Relaxed structures from a DFT study of Al on Ge's site at the 90° Shockley partial in Ge (Fd-3m)

They can include metastable forms and reference structures, such as a clean host or a free molecule. Learned potentials proposed many of the starting structures, and made any amorphous part.

The defect in the dipole's cell (AlGe575, charge +1), relaxed in r2SCAN:
576
Lattice="19.6782 -19.7375 0.0104 21.9969 19.7375 -0.0297 0 0 16.0607" pbc="T T T"
Ge 20.496 -16.856 0.017
Ge 22.782 -16.022 0.014
Ge 15.726 -13.574 0.014
Ge 22.689 -13.56 0.009
Ge 18.044 -12.743 0.013
Ge 24.971 -12.696 0.006
Ge 11.005 -10.289 0.011
Ge 18.015 -10.272 0.009
Ge 24.944 -10.251 0.002
Ge 20.337 -9.454 0.006
Ge 20.372 -6.987 0.007
Ge 27.266 -6.994 -0.007
Ge 15.73 -6.16 0.001
Ge 22.696 -6.164 0.002
Ge 29.573 -6.195 0.014
Ge 8.616 -6.143 0.008
Ge 29.606 -3.751 0.022
Ge 15.834 -3.689 0.003
Ge 22.806 -3.699 0.004
Ge 3.835 -2.879 0.019
Ge 18.205 -2.88 0.001
Ge 25.137 -2.877 -0.005
Ge 18.524 -0.425 0.01
Ge 1.137 0.413 0.025
Ge 20.857 0.416 -0.011
Ge 35.512 2.807 0.011
Ge 7.673 2.918 -0.005
Ge 21.158 2.871 0.001
Ge 14.361 3.019 0.016
Ge 30.627 3.583 0.041
Ge 23.504 3.7 -0.002
Ge 37.818 3.692 0.001
Ge 16.664 3.764 0.003
Ge 30.653 6.088 0.012
Ge 16.726 6.202 0.006
Ge 23.617 6.164 -0.002
Ge 32.996 6.947 -0.015
Ge 19.032 7.005 -0.002
Ge 25.957 6.973 0
Ge 25.989 9.444 -0.003
Ge 12.16 9.459 -0.015
Ge 19.053 9.456 0.002
Ge 14.462 10.256 0.021
Ge 21.358 10.278 -0.008
Ge 28.321 10.259 0.009
Ge 21.321 12.738 -0.011
Ge 28.294 12.739 -0.005
Ge 16.727 13.506 -0.017
Ge 23.627 13.562 -0.012
Ge 23.526 16.025 -0.013
Ge 18.897 16.835 -0.013
Ge 31.912 -2.992 0.146
Ge 3.499 -0.413 0.078
Ge 7.951 0.449 0.071
Ge 14.436 12.691 0.054
Ge 13.928 0.641 0.275
Ge 32.48 -0.653 0.654
Ge 11.606 0.649 1.305
Ge 34.737 -0.605 1.727
Ge 11.043 3.001 1.842
Ge 12.199 -6.085 1.943
Ge 12.235 -3.579 1.876
Ge 24.343 0.405 1.936
Ge 8.717 7.067 1.938
Ge 17.029 -16.867 2.034
Ge 19.327 -16.024 2.026
Ge 19.225 -13.561 2.018
Ge 26.122 -13.526 1.998
Ge 14.5 -12.794 2.018
Ge 21.53 -12.736 2.014
Ge 14.5 -10.298 2.008
Ge 21.498 -10.274 2.011
Ge 28.376 -10.247 1.981
Ge 16.837 -9.464 2.018
Ge 30.692 -9.493 2.001
Ge 9.84 -9.435 2.024
Ge 23.802 -9.441 2.01
Ge 30.684 -7.073 2.006
Ge 16.874 -6.982 2.021
Ge 23.833 -6.985 2.01
Ge 9.845 -6.926 2.012
Ge 19.217 -6.17 2.015
Ge 26.143 -6.168 2.001
Ge 5.037 -3.689 2.034
Ge 19.328 -3.7 2.021
Ge 26.239 -3.712 2.005
Ge 35.219 -2.991 1.994
Ge 21.676 -2.876 2.008
Ge 28.552 -2.909 2.04
Ge 7.359 -2.827 2.042
Ge 14.678 -2.817 1.988
Ge 21.971 -0.418 1.99
Ge 28.817 -0.446 1.96
Ge 17.492 0.421 2.039
Ge 39.375 0.4 2.007
Ge 4.262 2.887 2.015
Ge 17.722 2.881 2.015
Ge 24.665 2.86 1.993
Ge 27.058 3.644 1.988
Ge 34.182 3.556 2.014
Ge 20.044 3.702 2.009
Ge 6.51 3.767 1.98
Ge 13.274 3.897 1.997
Ge 27.134 6.127 1.996
Ge 34.152 6.066 1.982
Ge 20.152 6.163 2.007
Ge 13.301 6.304 2.011
Ge 29.496 6.919 2.037
Ge 15.612 7.034 2.013
Ge 22.472 6.991 2.004
Ge 29.511 9.425 2.014
Ge 15.614 9.465 2.024
Ge 22.506 9.456 2.004
Ge 17.909 10.281 2.008
Ge 24.828 10.278 2.002
Ge 17.867 12.73 2.009
Ge 24.8 12.747 2
Ge 20.161 13.552 1.997
Ge 27.121 13.579 2.002
Ge 20.053 16.004 1.993
Ge 22.336 16.845 1.99
Ge 22.022 19.312 1.99
Ge 32.973 -6.276 2.098
Ge 15.179 -0.385 2.086
Ge 4.67 0.433 2.087
Ge 31.728 2.766 2.111
Ge 32.96 -3.851 2.154
Ge 7.084 -0.356 2.196
Ge 31.116 0.35 2.404
Ge 11.742 -0.357 3.607
Al 35.735 0.352 3.802
Ge 11.131 -2.766 3.91
Ge 38.146 -0.45 3.937
Ge 27.669 0.38 3.937
Ge 9.89 3.853 3.864
Ge 9.873 6.278 3.923
Ge 20.504 -16.854 4.031
Ge 22.788 -16.015 4.031
Ge 15.726 -13.581 4.02
Ge 22.684 -13.56 4.022
Ge 18.042 -12.748 4.022
Ge 24.975 -12.73 4.016
Ge 11.004 -10.303 4.027
Ge 18.019 -10.279 4.02
Ge 24.936 -10.283 4.014
Ge 20.339 -9.459 4.017
Ge 27.231 -9.465 3.997
Ge 13.333 -9.431 4.008
Ge 20.376 -6.994 4.018
Ge 27.235 -7.035 4.008
Ge 13.35 -6.926 3.985
Ge 29.547 -6.303 4.01
Ge 22.695 -6.166 4.015
Ge 8.685 -6.056 4.03
Ge 15.711 -6.133 4.026
Ge 29.576 -3.896 4.025
Ge 22.804 -3.705 4.013
Ge 36.332 -3.746 4.039
Ge 15.789 -3.649 4.035
Ge 8.672 -3.534 4.023
Ge 3.805 -2.888 4.031
Ge 18.182 -2.865 4.029
Ge 25.125 -2.884 4.007
Ge 3.474 -0.422 4.036
Ge 25.355 -0.425 3.983
Ge 1.146 0.416 4.011
Ge 20.875 0.414 4.033
Ge 28.171 2.813 4.034
Ge 35.459 2.815 3.992
Ge 14.296 2.909 3.981
Ge 21.171 2.872 4.014
Ge 7.622 3.017 4.014
Ge 16.608 3.71 4.017
Ge 23.519 3.696 4.001
Ge 37.776 3.688 3.989
Ge 16.703 6.166 4.02
Ge 23.629 6.166 4.006
Ge 32.998 6.927 4.009
Ge 19.013 6.982 4.012
Ge 25.973 6.978 4.001
Ge 12.163 7.072 4.015
Ge 19.042 9.437 4.011
Ge 12.155 9.492 4.02
Ge 26.008 9.459 4.004
Ge 14.47 10.248 4.039
Ge 21.347 10.268 4.011
Ge 28.345 10.293 4.012
Ge 21.311 12.729 4.008
Ge 28.342 12.791 4.005
Ge 16.723 13.542 4.022
Ge 23.615 13.553 4.005
Ge 23.504 16.013 4
Ge 18.919 16.854 3.997
Ge 18.503 -0.409 4.087
Ge 14.035 0.446 4.065
Ge 30.617 3.567 4.147
Ge 30.648 6.075 4.079
Ge 14.453 12.673 4.071
Ge 31.808 -2.999 4.179
Ge 8.049 0.629 4.298
Ge 31.252 -0.643 4.72
Ge 10.36 0.638 5.34
Ge 28.926 -0.643 5.746
Ge 34.901 -0.443 5.942
Ge 39.352 0.391 5.92
Ge 10.924 2.98 5.871
Ge 17.002 -16.876 6.019
Ge 19.308 -16.037 6.034
Ge 19.214 -13.571 6.032
Ge 26.12 -13.51 6.038
Ge 14.547 -12.743 6.025
Ge 21.521 -12.747 6.031
Ge 14.523 -10.264 6.014
Ge 21.487 -10.285 6.028
Ge 28.383 -10.257 6
Ge 23.792 -9.46 6.021
Ge 30.686 -9.461 6.036
Ge 9.838 -9.442 6.036
Ge 16.855 -9.449 6.024
Ge 16.888 -6.977 6.023
Ge 23.815 -7.008 6.024
Ge 30.68 -7.039 6.042
Ge 9.845 -6.938 6.034
Ge 19.229 -6.168 6.023
Ge 26.12 -6.204 6.015
Ge 12.192 -6.092 6.009
Ge 26.184 -3.766 6.019
Ge 5.019 -3.71 6.028
Ge 19.343 -3.704 6.024
Ge 12.222 -3.589 5.985
Ge 28.487 -3.02 6.005
Ge 21.689 -2.875 6.021
Ge 35.173 -2.907 6.041
Ge 7.322 -2.822 6.02
Ge 21.989 -0.42 6.033
Ge 24.322 0.421 6.012
Ge 4.267 2.899 6.028
Ge 17.709 2.874 6.028
Ge 24.641 2.876 6.021
Ge 13.234 3.742 5.998
Ge 20.04 3.695 6.018
Ge 27.013 3.684 6.018
Ge 34.313 3.686 6.014
Ge 6.521 3.791 6.043
Ge 13.269 6.189 6.007
Ge 20.15 6.16 6.02
Ge 27.116 6.155 6.02
Ge 34.219 6.153 6.022
Ge 8.732 7.046 5.957
Ge 15.577 6.989 6.028
Ge 22.474 6.981 6.015
Ge 15.597 9.432 6.043
Ge 22.506 9.447 6.016
Ge 29.501 9.45 6.028
Ge 17.9 10.249 6.018
Ge 24.828 10.264 6.013
Ge 17.87 12.696 6.012
Ge 24.795 12.734 6.01
Ge 20.156 13.552 6.016
Ge 27.114 13.56 6.011
Ge 20.057 16.01 6.006
Ge 22.342 16.85 6.01
Ge 22.036 19.321 5.99
Ge 32.98 -6.264 6.084
Ge 32.96 -3.841 6.14
Ge 14.633 -2.816 6.067
Ge 6.804 -0.384 6.129
Ge 4.501 0.43 6.069
Ge 17.321 0.427 6.095
Ge 31.997 2.794 6.14
Ge 29.47 6.961 6.051
Ge 14.896 -0.347 6.203
Ge 32.631 0.381 6.451
Ge 10.229 -0.39 7.62
Ge 27.952 0.344 7.847
Ge 10.855 -2.803 7.917
Ge 36.02 0.364 7.923
Ge 9.891 3.84 7.912
Ge 20.497 -16.856 8.043
Ge 22.783 -16.021 8.044
Ge 15.726 -13.573 8.038
Ge 22.689 -13.559 8.039
Ge 18.044 -12.743 8.041
Ge 24.971 -12.695 8.036
Ge 11.005 -10.29 8.049
Ge 18.015 -10.272 8.038
Ge 24.945 -10.25 8.032
Ge 13.343 -9.455 8.024
Ge 20.338 -9.453 8.036
Ge 27.248 -9.433 8.008
Ge 13.377 -6.966 8.001
Ge 20.372 -6.987 8.037
Ge 27.269 -6.991 8.024
Ge 15.729 -6.16 8.032
Ge 22.696 -6.164 8.032
Ge 29.577 -6.19 8.044
Ge 8.616 -6.143 8.039
Ge 36.321 -3.8 8.01
Ge 8.531 -3.667 8.029
Ge 15.834 -3.689 8.034
Ge 22.807 -3.699 8.034
Ge 18.205 -2.88 8.031
Ge 25.138 -2.877 8.024
Ge 18.524 -0.425 8.04
Ge 25.526 -0.431 7.956
Ge 38.335 -0.43 7.974
Ge 20.858 0.416 8.019
Ge 28.214 2.813 7.985
Ge 35.511 2.81 8.022
Ge 7.673 2.918 8.026
Ge 21.158 2.871 8.03
Ge 14.361 3.019 8.046
Ge 23.504 3.7 8.028
Ge 37.819 3.693 8.018
Ge 16.664 3.763 8.033
Ge 30.651 6.088 8.044
Ge 16.726 6.202 8.036
Ge 23.617 6.164 8.029
Ge 9.865 6.263 7.966
Ge 32.995 6.946 8.022
Ge 12.166 7.037 8.009
Ge 19.032 7.005 8.028
Ge 25.958 6.972 8.03
Ge 25.989 9.444 8.027
Ge 12.16 9.459 8.015
Ge 19.053 9.457 8.03
Ge 21.358 10.278 8.024
Ge 28.321 10.259 8.039
Ge 21.321 12.738 8.022
Ge 28.294 12.739 8.026
Ge 16.727 13.503 8.016
Ge 23.627 13.562 8.02
Ge 23.525 16.025 8.017
Ge 18.896 16.834 8.011
Ge 29.612 -3.743 8.054
Ge 3.834 -2.879 8.052
Ge 3.497 -0.413 8.115
Ge 1.135 0.412 8.062
Ge 7.951 0.449 8.102
Ge 30.626 3.584 8.065
Ge 14.462 10.255 8.051
Ge 14.435 12.689 8.082
Ge 31.922 -2.981 8.179
Ge 13.928 0.641 8.305
Ge 32.474 -0.638 8.723
Ge 11.606 0.648 9.335
Ge 34.788 -0.63 9.763
Ge 12.235 -3.579 9.906
Ge 11.043 3.001 9.872
Ge 17.036 -16.858 10.048
Ge 19.226 -13.56 10.046
Ge 26.122 -13.526 10.029
Ge 14.5 -12.8 10.045
Ge 21.53 -12.736 10.044
Ge 14.498 -10.301 10.039
Ge 21.497 -10.274 10.04
Ge 28.376 -10.247 10.012
Ge 16.836 -9.466 10.048
Ge 30.692 -9.493 10.031
Ge 23.802 -9.441 10.041
Ge 30.683 -7.073 10.037
Ge 23.832 -6.986 10.04
Ge 9.845 -6.924 10.044
Ge 19.217 -6.172 10.045
Ge 26.143 -6.169 10.032
Ge 12.199 -6.084 9.974
Ge 26.237 -3.714 10.035
Ge 35.224 -3.02 10.039
Ge 21.675 -2.876 10.038
Ge 14.678 -2.817 10.018
Ge 21.971 -0.418 10.02
Ge 28.806 -0.447 9.988
Ge 24.343 0.405 9.965
Ge 39.363 0.412 10.01
Ge 4.262 2.887 10.045
Ge 17.722 2.881 10.045
Ge 24.663 2.86 10.023
Ge 34.172 3.529 10.024
Ge 27.057 3.644 10.017
Ge 20.044 3.702 10.039
Ge 6.51 3.768 10.011
Ge 13.274 3.896 10.027
Ge 27.133 6.127 10.027
Ge 34.154 6.052 10.021
Ge 20.152 6.163 10.037
Ge 13.301 6.303 10.041
Ge 15.612 7.033 10.043
Ge 22.472 6.99 10.035
Ge 8.717 7.067 9.969
Ge 29.51 9.426 10.045
Ge 22.506 9.455 10.035
Ge 17.91 10.276 10.039
Ge 24.828 10.277 10.032
Ge 17.869 12.723 10.037
Ge 24.801 12.746 10.031
Ge 20.159 13.554 10.03
Ge 27.121 13.578 10.033
Ge 20.049 16.01 10.019
Ge 22.334 16.845 10.022
Ge 22.014 19.31 10.029
Ge 19.334 -16.022 10.053
Ge 9.839 -9.432 10.057
Ge 16.873 -6.984 10.051
Ge 32.974 -6.28 10.128
Ge 5.037 -3.689 10.065
Ge 19.327 -3.701 10.051
Ge 28.549 -2.911 10.07
Ge 7.359 -2.827 10.073
Ge 15.179 -0.385 10.116
Ge 4.672 0.434 10.119
Ge 17.493 0.422 10.069
Ge 31.711 2.761 10.142
Ge 29.494 6.922 10.067
Ge 15.614 9.462 10.054
Ge 32.955 -3.856 10.187
Ge 7.085 -0.356 10.227
Ge 31.096 0.351 10.453
Ge 11.743 -0.357 11.637
Ge 11.132 -2.765 11.94
Ge 35.754 0.352 11.852
Ge 9.889 3.853 11.894
Ge 15.72 -13.587 12.05
Ge 24.975 -12.73 12.046
Ge 24.936 -10.283 12.044
Ge 20.337 -9.463 12.048
Ge 27.231 -9.466 12.027
Ge 13.333 -9.432 12.038
Ge 20.374 -6.997 12.048
Ge 27.233 -7.037 12.038
Ge 13.351 -6.926 12.016
Ge 29.544 -6.305 12.041
Ge 22.693 -6.168 12.045
Ge 22.801 -3.707 12.043
Ge 25.122 -2.885 12.037
Ge 25.351 -0.426 12.014
Ge 38.171 -0.436 11.965
Ge 1.145 0.42 12.042
Ge 27.664 0.38 11.968
Ge 35.48 2.824 12.01
Ge 14.296 2.908 12.012
Ge 21.17 2.871 12.044
Ge 7.622 3.017 12.045
Ge 16.608 3.709 12.047
Ge 23.518 3.695 12.031
Ge 37.805 3.679 12.018
Ge 23.628 6.165 12.037
Ge 9.873 6.277 11.953
Ge 32.998 6.923 12.04
Ge 19.014 6.979 12.042
Ge 25.972 6.978 12.031
Ge 12.162 7.071 12.045
Ge 19.043 9.434 12.042
Ge 26.007 9.459 12.034
Ge 21.347 10.268 12.042
Ge 28.344 10.294 12.043
Ge 21.311 12.73 12.039
Ge 28.342 12.791 12.035
Ge 23.615 13.552 12.035
Ge 23.505 16.012 12.03
Ge 18.901 16.846 12.028
Ge 20.505 -16.852 12.061
Ge 22.788 -16.014 12.062
Ge 22.684 -13.56 12.053
Ge 18.041 -12.755 12.052
Ge 11.005 -10.304 12.057
Ge 18.016 -10.284 12.05
Ge 8.685 -6.053 12.061
Ge 15.712 -6.133 12.056
Ge 29.57 -3.899 12.055
Ge 36.33 -3.772 12.074
Ge 15.789 -3.65 12.065
Ge 8.672 -3.533 12.054
Ge 3.805 -2.888 12.062
Ge 18.182 -2.865 12.059
Ge 3.474 -0.423 12.067
Ge 18.504 -0.41 12.117
Ge 14.036 0.446 12.095
Ge 20.875 0.414 12.063
Ge 28.167 2.813 12.065
Ge 30.645 6.081 12.109
Ge 16.703 6.165 12.05
Ge 12.154 9.49 12.051
Ge 14.47 10.243 12.07
Ge 14.45 12.666 12.102
Ge 16.724 13.521 12.054
Ge 31.801 -3.004 12.208
Ge 30.61 3.576 12.177
Ge 8.052 0.629 12.328
Ge 31.232 -0.652 12.746
Ge 10.362 0.638 13.371
Ge 28.915 -0.646 13.781
Ge 10.924 2.981 13.902
Ge 14.523 -10.267 14.044
Ge 28.384 -10.257 14.03
Ge 26.118 -6.206 14.046
Ge 12.192 -6.091 14.039
Ge 26.179 -3.768 14.049
Ge 12.222 -3.588 14.015
Ge 28.481 -3.025 14.036
Ge 7.323 -2.822 14.05
Ge 34.896 -0.45 13.97
Ge 24.321 0.421 14.044
Ge 39.341 0.403 13.979
Ge 13.235 3.742 14.028
Ge 20.04 3.694 14.048
Ge 27.012 3.685 14.05
Ge 34.224 6.14 14.045
Ge 13.269 6.189 14.037
Ge 8.732 7.046 13.987
Ge 22.474 6.98 14.045
Ge 22.506 9.446 14.046
Ge 17.902 10.244 14.049
Ge 24.828 10.263 14.044
Ge 17.873 12.689 14.046
Ge 24.796 12.733 14.04
Ge 20.154 13.555 14.044
Ge 27.114 13.56 14.041
Ge 20.055 16.017 14.042
Ge 22.342 16.849 14.039
Ge 22.032 19.319 14.013
Ge 17.006 -16.868 14.065
Ge 19.313 -16.035 14.067
Ge 19.214 -13.571 14.064
Ge 26.12 -13.51 14.069
Ge 14.548 -12.748 14.059
Ge 21.521 -12.747 14.062
Ge 21.486 -10.286 14.059
Ge 16.855 -9.451 14.055
Ge 23.791 -9.461 14.051
Ge 30.686 -9.461 14.066
Ge 9.837 -9.439 14.064
Ge 16.888 -6.979 14.053
Ge 23.813 -7.01 14.054
Ge 30.68 -7.039 14.073
Ge 9.844 -6.936 14.062
Ge 32.982 -6.266 14.114
Ge 19.229 -6.169 14.054
Ge 5.02 -3.71 14.058
Ge 19.342 -3.705 14.055
Ge 21.688 -2.875 14.052
Ge 35.173 -2.92 14.06
Ge 14.633 -2.816 14.097
Ge 21.988 -0.42 14.064
Ge 4.505 0.431 14.096
Ge 17.321 0.427 14.126
Ge 4.267 2.9 14.059
Ge 17.709 2.874 14.058
Ge 24.64 2.875 14.051
Ge 34.315 3.662 14.06
Ge 6.521 3.791 14.073
Ge 20.149 6.159 14.051
Ge 27.115 6.155 14.051
Ge 15.577 6.988 14.058
Ge 29.468 6.963 14.083
Ge 15.598 9.43 14.074
Ge 29.5 9.452 14.059
Ge 32.953 -3.844 14.169
Ge 6.807 -0.384 14.157
Ge 14.896 -0.347 14.234
Ge 31.989 2.799 14.165
Ge 32.614 0.384 14.449
Ge 10.23 -0.39 15.65
Ge 10.855 -2.803 15.947
Ge 27.95 0.343 15.883
Ge 9.891 3.841 15.942
Ge 27.247 -9.435 16.038
Ge 13.377 -6.966 16.03
Ge 36.321 -3.796 16.045
Ge 25.525 -0.431 15.988
Ge 38.332 -0.43 16.029
Ge 36.016 0.358 15.959
Ge 28.215 2.812 16.016
Ge 9.865 6.263 15.996
Ge 12.166 7.037 16.039
Ge 13.343 -9.454 16.053
Ge 8.531 -3.667 16.059
